Relaxed crystal structures

Ba2CdSe3 (Pnma), relaxed in r2SCAN:
{"group": "Pnma", "cell": {"a": 9.318, "b": 4.525, "c": 18.045}, "sites": [["Ba", "4c", 0.0782, 0.25, 0.2149], ["Ba", "4c", 0.2395, 0.25, 0.9595], ["Cd", "4c", 0.1243, 0.25, 0.6328], ["Se", "4c", 0.0143, 0.25, 0.4036], ["Se", "4c", 0.1858, 0.25, 0.7765], ["Se", "4c", 0.3817, 0.25, 0.5719]]}

Ba2CdSe3 (Pnma), relaxed in PBEsol:
{"group": "Pnma", "cell": {"a": 9.162, "b": 4.46, "c": 17.725}, "sites": [["Ba", "4c", 0.0758, 0.25, 0.2147], ["Ba", "4c", 0.241, 0.25, 0.9604], ["Cd", "4c", 0.1252, 0.25, 0.6333], ["Se", "4c", 0.0148, 0.25, 0.4046], ["Se", "4c", 0.1895, 0.25, 0.778], ["Se", "4c", 0.3853, 0.25, 0.5719]]}

MgCd2Se3 (Cmc21), relaxed in r2SCAN:
{"group": "Cmc2_1", "cell": {"a": 4.303, "b": 22.307, "c": 6.995}, "sites": [["Mg", "4a", 0, 0.1104, 0], ["Cd", "4a", 0, 0.445, 0.0028], ["Cd", "4a", 0, 0.7778, 0.0005], ["Se", "4a", 0, 0.1106, 0.3688], ["Se", "4a", 0, 0.4418, 0.3833], ["Se", "4a", 0, 0.7806, 0.3803]]}

Cd2ZnSe3 (Cmc21), relaxed in r2SCAN:
{"group": "Cmc2_1", "cell": {"a": 4.199, "b": 22.043, "c": 6.916}, "sites": [["Zn", "4a", 0, 0.1105, 0], ["Cd", "4a", 0, 0.446, 0.0019], ["Cd", "4a", 0, 0.7775, -0.0026], ["Se", "4a", 0, 0.1109, 0.3556], ["Se", "4a", 0, 0.439, 0.3865], ["Se", "4a", 0, 0.785, 0.3796]]}

Cd2ZnSe3 (Cc), relaxed in r2SCAN:
{"group": "Cc", "cell": {"a": 7.306, "b": 12.709, "c": 7.283, "beta": 109.11}, "sites": [["Zn", "4a", 0, 0.0795, 0], ["Cd", "4a", -0.0002, 0.4157, 0.0015], ["Cd", "4a", 0.0021, 0.2451, 0.5013], ["Se", "4a", 0.1443, 0.4154, 0.386], ["Se", "4a", 0.1199, 0.2387, 0.8854], ["Se", "4a", 0.115, 0.0734, 0.36]]}
